Relaxed surfaces of ZnGaGeN3 (C2221)

Miller indices refer to the conventional cell with roughly a = 4.5 Å, b = 13.3 Å, c = 4.5 Å. A slab's termination, or an adsorbate's site, needn't be the most stable one. Unless it was free, the lattice is the bulk crystal's, which may come from another functional.

A (130) slab (8 Ga, 8 Ge, 24 N and 8 Zn atoms), relaxed in r2SCAN:
48
Lattice="4.4952 0 0 0 9.5265 0 0 0 25.2196" pbc="T T F"
N 2.17 0.889 6.87
N 2.15 3.936 7.107
N 2.316 7.093 7.081
Zn 1.334 8.745 7.16
Ge 1.324 2.351 7.284
Ga 1.304 5.577 7.329
Zn 3.344 0.747 8.54
N 0.032 2.39 8.609
Ga 3.38 3.934 8.626
N 4.377 5.573 8.606
Ge 3.343 7.139 8.6
N 4.469 8.619 8.694
N 2.232 7.161 10.146
Ge 1.093 8.644 10.211
N 2.133 0.668 10.257
Ga 1.097 2.303 10.273
N 2.309 3.844 10.27
Zn 1.112 5.49 10.262
Ga 3.337 0.64 11.794
N 4.369 2.291 11.781
Ge 3.34 3.843 11.822
Zn 3.342 7.025 11.811
N 0.065 8.646 11.771
N 4.462 5.336 11.905
N 2.215 3.871 13.315
N 2.313 0.561 13.448
Zn 1.095 2.182 13.408
Ge 1.092 5.364 13.397
N 2.121 6.916 13.439
Ga 1.09 8.566 13.425
Ga 3.345 6.904 14.946
Ge 3.341 0.562 15.008
Zn 3.359 3.717 14.958
N 0.062 5.363 14.95
N 4.38 8.538 14.963
N 4.48 2.046 15.073
N 2.221 0.588 16.526
Ge 1.095 2.067 16.62
N 2.129 3.634 16.613
Ga 1.133 5.273 16.594
N 2.28 6.817 16.611
Zn 1.096 8.459 16.68
Ga 3.551 3.63 17.891
Ge 3.572 6.856 17.936
Zn 3.581 0.462 18.06
N 0.069 2.114 18.138
N 4.398 5.271 18.113
N 4.418 8.317 18.349

A (130) slab (8 Ga, 8 Ge, 24 N and 8 Zn atoms), relaxed in r2SCAN:
48
Lattice="4.4952 0 0 0 9.5265 0 0 0 25.1326" pbc="T T F"
N 0.071 2.689 6.921
N 4.321 5.865 6.91
N 4.489 8.906 7.101
Zn 3.563 1.101 7.156
Ga 3.574 4.194 7.183
Ge 3.556 7.393 7.299
Ga 1.09 2.619 8.53
Zn 1.115 5.768 8.534
N 2.187 7.458 8.518
N 2.152 0.986 8.618
N 2.29 4.161 8.637
Ge 1.117 8.989 8.574
N 4.386 2.612 10.15
N 0.072 8.965 10.141
Ga 3.351 0.979 10.181
Ge 3.339 4.151 10.2
Zn 3.358 7.336 10.233
N 4.466 5.651 10.255
N 2.219 4.193 11.69
N 2.312 0.882 11.82
Zn 1.095 2.513 11.762
Ge 1.092 5.677 11.753
N 2.123 7.235 11.815
Ga 1.095 8.885 11.784
N 0.064 5.682 13.313
Ga 3.343 7.205 13.348
N 4.371 8.855 13.318
Ge 3.339 0.887 13.379
N 4.467 2.371 13.443
Zn 3.342 4.051 13.37
N 2.219 0.913 14.878
Ge 1.092 2.414 14.933
Zn 1.111 8.754 14.899
N 2.138 3.952 14.983
Ga 1.103 5.585 14.951
N 2.319 7.125 14.991
N 0.043 2.403 16.496
N 4.399 5.578 16.514
Zn 3.363 0.796 16.599
Ga 3.338 3.945 16.603
Ge 3.365 7.102 16.558
N 4.435 8.632 16.615
Ge 1.308 8.697 17.833
Ga 1.327 2.371 17.949
Zn 1.316 5.463 17.977
N 2.242 7.184 18.031
N 2.074 0.699 18.223
N 2.318 3.875 18.212

A (101) slab (14 Ga, 14 Ge, 42 N and 14 Zn atoms), relaxed in r2SCAN:
84
Lattice="6.4071 0 0 0 13.2445 0 0 0 23.7652" pbc="T T F"
N 4.068 6.572 6.899
N 0.778 10.981 6.864
N 3.922 2.187 7.049
N 0.894 2.127 7.107
Zn 5.6 1.282 7.216
Zn 2.421 5.7 7.219
N 0.717 6.632 7.164
N 4.019 10.99 7.185
Ge 2.429 1.287 7.335
Ge 5.556 5.755 7.307
Ga 2.347 10.146 7.261
Ga 5.655 10.087 7.279
N 5.594 4.371 8.529
Ga 0.799 3.308 8.633
Ga 3.992 3.296 8.636
Zn 3.988 7.705 8.599
N 2.306 8.796 8.647
Zn 0.762 12.098 8.579
N 2.46 13.162 8.574
Ge 0.798 7.713 8.667
N 5.684 8.787 8.721
Ge 4.001 12.117 8.66
N 2.404 4.39 8.782
N 5.505 13.201 8.758
N 0.855 6.603 10.196
N 3.948 11.017 10.184
Zn 2.359 1.084 10.3
Ge 5.57 1.064 10.278
N 0.655 2.185 10.252
N 4.072 2.182 10.291
Ge 2.364 5.501 10.287
Zn 5.579 5.494 10.3
Ga 2.373 9.892 10.293
Ga 5.562 9.925 10.308
N 3.882 6.589 10.356
N 0.782 11.006 10.38
N 2.319 4.381 11.781
N 5.635 13.216 11.796
Ga 0.739 3.254 11.883
Ga 3.942 3.29 11.883
Zn 0.739 7.701 11.883
Ge 3.942 7.67 11.883
N 2.451 8.79 11.896
N 5.433 8.79 11.869
Ge 0.739 12.114 11.883
Zn 3.942 12.115 11.883
N 5.565 4.381 11.985
N 2.249 13.216 11.969
N 4.003 6.589 13.409
N 0.695 11.006 13.385
Ge 2.314 1.064 13.487
Zn 5.526 1.084 13.466
N 0.823 2.185 13.514
N 3.813 2.182 13.474
Zn 2.305 5.494 13.466
Ge 5.521 5.501 13.478
Ga 2.323 9.925 13.457
Ga 5.512 9.892 13.472
N 0.622 6.603 13.569
N 3.937 11.017 13.581
N 5.481 4.39 14.983
N 2.2 8.787 15.045
N 2.38 13.201 15.007
Ga 0.679 3.308 15.132
Ga 3.892 3.296 15.129
Ge 0.68 7.713 15.098
N 5.579 8.796 15.118
Ge 3.883 12.117 15.106
N 2.291 4.371 15.236
Zn 3.897 7.705 15.166
Zn 0.716 12.098 15.186
N 5.425 13.162 15.192
Ge 5.456 1.287 16.431
Zn 2.285 1.282 16.55
Zn 5.464 5.7 16.546
Ge 2.328 5.755 16.459
Ga 2.23 10.087 16.486
Ga 5.538 10.146 16.504
N 0.76 6.632 16.602
N 3.866 10.99 16.581
N 0.583 2.127 16.659
N 3.962 2.187 16.716
N 3.817 6.572 16.866
N 0.699 10.981 16.901

A (031) slab (14 Ga, 14 Ge, 42 N and 14 Zn atoms), relaxed in r2SCAN:
84
Lattice="4.5655 0 0 0 18.9018 0 0 0 23.518" pbc="T T F"
N 1.02 2.883 6.899
N 1.195 6.025 6.89
N 1.211 9.3 6.939
N 0.974 18.754 6.997
Zn 0.239 7.675 7.055
Zn 0.178 10.861 7.112
N 1.134 12.557 7.064
N 1.055 15.719 7.111
Ga 0.213 4.551 7.218
Ge 0.163 1.431 7.335
Ga 0.163 14.068 7.289
Ge 0.153 17.222 7.366
Ge 2.237 9.307 8.408
Ga 2.262 6.181 8.453
N 3.341 7.793 8.55
N 3.268 10.904 8.497
Ge 2.242 12.438 8.506
N 3.305 14.011 8.533
Zn 2.263 3.033 8.595
N 3.426 17.16 8.641
N 3.495 1.422 8.697
N 3.447 4.618 8.651
Ga 2.271 15.608 8.665
Zn 2.266 18.783 8.708
N 1.19 9.274 10.047
N 1.062 6.119 10.086
Ga 4.545 7.754 10.065
Zn 4.544 10.887 10.062
N 1.244 12.501 10.139
N 0.992 3.038 10.199
Ge 4.534 4.624 10.191
Zn 4.543 14.052 10.205
Ge 4.535 1.495 10.306
N 1.175 15.72 10.283
Ga 4.551 17.245 10.328
N 1.052 18.868 10.308
Ga 2.252 9.36 11.629
Zn 2.244 6.208 11.698
N 3.454 7.848 11.728
N 3.328 11.002 11.735
Ge 2.251 12.519 11.691
N 3.454 1.432 11.79
Zn 2.244 3.072 11.82
N 3.515 4.64 11.759
N 3.27 14.091 11.759
Ge 2.251 15.663 11.827
N 3.328 17.18 11.783
Ga 2.252 18.822 11.889
Ge 4.535 7.785 13.212
N 1.052 9.314 13.21
Ga 4.551 10.937 13.19
N 1.175 12.462 13.235
Ge 4.534 4.656 13.327
N 0.992 6.242 13.319
Zn 4.543 14.13 13.312
N 1.062 3.162 13.432
N 1.244 15.681 13.379
N 1.19 0.006 13.471
Ga 4.545 1.527 13.453
Zn 4.544 17.295 13.456
N 3.495 7.858 14.821
Zn 2.266 9.399 14.81
N 3.447 4.662 14.867
Zn 2.263 6.247 14.923
N 3.426 11.022 14.877
Ga 2.271 12.574 14.853
N 3.341 1.487 14.968
N 3.305 14.171 14.985
Ge 2.242 15.744 15.012
N 3.268 17.278 15.021
Ga 2.262 3.099 15.065
Ge 2.237 18.875 15.11
Ge 0.163 7.849 16.183
Ge 0.153 10.96 16.152
Ga 0.163 14.115 16.229
Ga 0.213 4.729 16.3
N 1.055 12.463 16.407
Zn 0.178 17.321 16.406
Zn 0.239 1.605 16.462
N 0.974 9.428 16.521
N 1.134 15.625 16.454
N 1.195 3.255 16.628
N 1.02 6.398 16.619
N 1.211 18.882 16.579

A (111) slab (8 Ga, 8 Ge, 24 N and 8 Zn atoms), relaxed in r2SCAN with the first 16 atoms held:
48
Lattice="6.4071 0 0 1.6266 6.8132 0 0 0 25.7229" pbc="T T F"
Zn 2.415 5.547 11.123
Ge 5.619 5.563 11.127
N 4.105 6.645 11.299
N 7.132 6.605 11.468
Ga 0.788 3.049 12.166
Ga 3.992 3.012 12.157
N 5.573 4.128 12.316
N 2.411 4.078 12.526
Zn 2.365 0.513 13.201
Ge 5.569 0.497 13.197
N 0.656 1.586 13.437
N 4.075 1.575 13.481
Ge 2.365 4.81 14.24
Zn 5.569 4.794 14.236
N 7.259 5.892 14.413
N 3.879 5.852 14.581
Zn 2.449 2.218 7.185
N 0.773 3.135 7.201
N 4.153 3.063 7.246
Ge 5.688 2.193 7.27
Ge 2.542 6.245 7.812
N 5.74 0.513 8.029
Zn 5.688 6.4 8.22
N 2.372 0.554 8.326
Ga 4.035 3.821 9.032
Ga 7.274 3.811 9.023
N 2.439 4.913 9.169
N 5.668 4.831 9.399
Ge 2.41 1.253 10.097
Zn 5.634 1.264 10.116
N 0.913 2.333 10.339
N 3.918 2.341 10.309
Ga 0.74 2.284 15.283
Ga 3.938 2.321 15.283
N 2.32 3.363 15.375
N 5.556 3.324 15.612
Ge 3.959 6.521 16.354
Zn 7.169 6.538 16.362
N 3.843 0.806 16.519
N 0.836 0.803 16.592
Ge 5.547 4.086 17.382
N 7.118 5 17.517
N 4.065 5.158 17.569
Zn 2.402 4.214 17.951
Ga 3.902 1.747 18.209
Ga 0.788 1.818 18.234
N 5.529 2.592 18.503
N 2.366 2.459 18.873
